Relaxed point defects in Hf5MoN6 (C2/m)

Each is one defect in a periodic cell, named by the atoms that it adds and removes. Nearby atoms may have rearranged, and its site needn't be the most stable one. Unless it was free, the lattice is the bulk crystal's, which may come from another functional.

Fe in place of one Hf atom (FeHf29Mo6N36, net moment 2.9 μB), relaxed in r2SCAN:
72
Lattice="0 9.5512 0 -6.4601 -4.7756 -5.1951 -3.6211 0 10.3665" pbc="T T T"
N -5.548 -3.112 -3.884
N -5.496 0 -3.908
N -5.548 3.112 -3.884
Hf -7.355 -3.24 -2.619
Hf -4.59 -1.569 -2.562
Mo -7.349 0 -2.563
Hf -4.59 1.569 -2.562
Hf -7.355 3.24 -2.619
Mo -4.474 4.776 -2.648
N -6.402 -1.656 -1.257
N -6.402 1.656 -1.257
N -3.661 3.112 -1.261
N -6.379 4.776 -1.348
N -3.661 6.439 -1.261
N -3.776 0 -1.236
Hf -2.787 4.776 -0.067
Hf -2.676 -1.488 -0.029
Hf -5.503 0 0.007
Fe 0 0 0
Hf -2.676 1.488 -0.029
Hf 0 3.224 0
Hf -5.567 3.263 0.049
Hf -5.567 6.288 0.049
Hf 0 6.327 0
N -1.839 3.145 1.243
N -4.454 4.776 1.248
N -1.839 6.406 1.243
N -7.4 -3.123 1.286
N -4.594 -1.619 1.278
N -7.28 0 1.281
N -4.594 1.619 1.278
N -7.4 3.123 1.286
N -1.872 0 1.356
Mo -6.306 4.776 2.453
Hf -6.452 -1.594 2.599
Hf -6.452 1.594 2.599
Hf -3.629 3.182 2.573
Hf -3.629 6.369 2.573
Mo -3.776 0 2.719
N -8.21 4.776 3.815
N -8.243 -1.631 3.928
N -5.627 0 3.924
N -8.243 1.631 3.928
N -2.681 1.653 3.885
N -5.487 3.157 3.894
N -2.801 4.776 3.89
N -5.487 6.394 3.894
N -2.681 7.898 3.885
Hf -4.514 -1.513 5.122
Hf -4.514 1.513 5.122
Hf -7.294 0 5.239
Hf -1.811 0 5.183
Hf -7.405 3.287 5.201
Hf -1.811 3.262 5.183
Hf -4.578 4.776 5.165
Hf -7.405 6.264 5.201
Hf -1.811 6.289 5.183
N -6.42 -1.663 6.432
N -6.42 1.663 6.432
N -3.68 3.12 6.428
N -6.305 4.776 6.408
N -3.68 6.432 6.428
N -3.703 0 6.52
Hf -5.491 3.206 7.733
Mo -2.732 4.776 7.735
Hf -5.491 6.345 7.733
Mo -5.607 0 7.819
Hf -2.727 1.536 7.79
Hf -2.727 8.016 7.79
N -4.534 1.664 9.056
N -4.585 4.776 9.08
N -4.534 7.888 9.056

Fe in place of one Mo atom (FeHf30Mo5N36, net moment 4.2 μB), relaxed in r2SCAN:
72
Lattice="0 9.5512 0 -6.4601 -4.7756 -5.1951 -3.6211 0 10.3665" pbc="T T T"
Hf -6.454 4.777 -5.186
N -5.543 -3.16 -3.918
N -5.515 0.002 -3.862
N -5.543 3.164 -3.918
Hf -4.59 -1.588 -2.625
Fe -7.344 0.005 -2.628
Hf -4.59 1.592 -2.625
Mo -4.645 4.777 -2.479
N -6.416 -1.633 -1.274
N -3.714 0.002 -1.313
N -6.416 1.637 -1.274
N -3.634 3.11 -1.264
N -6.53 4.777 -1.276
N -3.635 6.445 -1.264
Hf -5.459 3.259 -0.054
Hf -5.459 6.296 -0.054
Hf -2.759 -1.519 0.037
Hf -5.512 0.002 0.003
Hf -2.759 1.522 0.038
Hf -0.02 3.283 0.016
Hf -8.25 4.778 0.008
Hf -2.747 4.778 -0.006
Hf -0.019 6.273 0.016
N -7.346 -3.156 1.266
N -4.626 -1.652 1.251
N -7.236 0.002 1.27
N -1.726 0.002 1.277
N -4.626 1.656 1.25
N -1.846 3.136 1.281
N -7.346 3.16 1.267
N -4.616 4.777 1.346
N -1.846 6.42 1.281
Mo -9.094 0.002 2.468
Mo -3.615 0.002 2.465
Hf -9.177 -3.177 2.589
Hf -6.41 -1.588 2.59
Hf -6.409 1.591 2.59
Hf -0.913 1.59 2.599
Hf -9.178 3.18 2.59
Hf -3.644 3.212 2.59
Hf -3.645 6.343 2.59
Hf -0.913 7.965 2.599
Mo -6.513 4.778 2.713
N -8.241 -1.622 3.894
N -5.475 0.002 3.862
N -8.241 1.626 3.894
N -2.721 1.613 3.93
N -5.442 3.125 3.903
N -8.373 4.777 3.905
N -2.728 4.777 3.869
N -5.442 6.43 3.903
N -2.72 7.942 3.93
Hf -7.293 3.268 5.125
Hf -7.293 6.288 5.124
Hf -4.599 -1.52 5.225
Hf -7.334 0.002 5.187
Hf -4.598 1.524 5.225
Hf -1.827 3.275 5.206
Hf -4.563 4.777 5.183
Hf -1.828 6.28 5.206
N -6.44 -1.664 6.424
N -6.44 1.668 6.424
N -3.55 0.002 6.462
N -3.675 3.133 6.464
N -6.42 4.778 6.5
N -3.675 6.423 6.464
Mo -5.451 0.002 7.661
Hf -5.498 3.2 7.788
Hf -5.498 6.354 7.788
N -4.521 4.777 9.003
N -4.541 1.612 9.094
N -4.54 7.943 9.094

Fe in place of one N atom (FeHf30Mo6N35), relaxed in r2SCAN:
72
Lattice="0 9.5512 0 -6.4601 -4.7756 -5.1951 -3.6211 0 10.3665" pbc="T T T"
Hf -6.42 4.776 -5.102
N -5.548 -3.097 -3.96
N -5.548 3.097 -3.96
N -5.424 0 -3.907
Mo -4.549 4.776 -2.687
Hf -4.633 -1.626 -2.599
Hf -4.633 1.626 -2.599
Fe -6.33 4.776 -1.416
N -6.439 -1.548 -1.272
N -3.763 0 -1.287
N -6.439 1.548 -1.272
N -3.638 3.117 -1.303
N -3.638 6.435 -1.303
Hf -2.733 -1.546 -0.051
Hf -2.733 1.546 -0.051
Hf -5.514 0 0.01
Hf -0.013 3.268 0.016
Hf -8.253 4.776 -0.043
Hf -2.801 4.776 -0.031
Hf -0.013 6.283 0.016
Hf -5.536 3.199 0.059
Hf -5.536 6.352 0.059
N -1.921 3.146 1.223
N -1.921 6.405 1.223
N -7.387 -3.12 1.317
N -4.589 -1.611 1.282
N -7.268 0 1.294
N -1.864 0 1.254
N -4.589 1.611 1.282
N -7.387 3.12 1.317
N -4.524 4.776 1.308
Mo -0.857 4.776 2.446
Mo -9.149 0 2.543
Hf -6.417 -1.576 2.608
Hf -6.417 1.576 2.608
Hf -0.964 1.66 2.578
Hf -3.689 3.194 2.62
Mo -6.388 4.776 2.599
Hf -3.689 6.358 2.62
Hf -0.964 7.891 2.578
Mo -3.706 0 2.666
N -2.713 4.776 3.834
N -8.232 -1.622 3.911
N -5.577 0 3.928
N -8.232 1.622 3.911
N -2.745 1.678 3.933
N -5.464 3.112 3.914
N -8.298 4.776 3.874
N -5.464 6.439 3.914
N -2.745 7.873 3.933
Hf -4.555 -1.513 5.181
Hf -7.32 0 5.209
Hf -4.555 1.513 5.181
Hf -7.292 3.263 5.154
Hf -1.839 3.258 5.226
Hf -4.564 4.776 5.167
Hf -7.292 6.288 5.154
Hf -1.839 6.293 5.226
N -6.424 -1.645 6.444
N -6.424 1.645 6.444
N -3.59 0 6.475
N -3.666 3.12 6.45
N -6.328 4.776 6.466
N -3.666 6.432 6.45
Hf -5.437 3.199 7.739
Hf -5.437 6.353 7.739
Mo -5.501 0 7.791
Hf -2.739 1.576 7.791
Hf -2.739 7.975 7.791
N -4.51 1.626 9.117
N -4.59 4.776 9.061
N -4.51 7.925 9.117
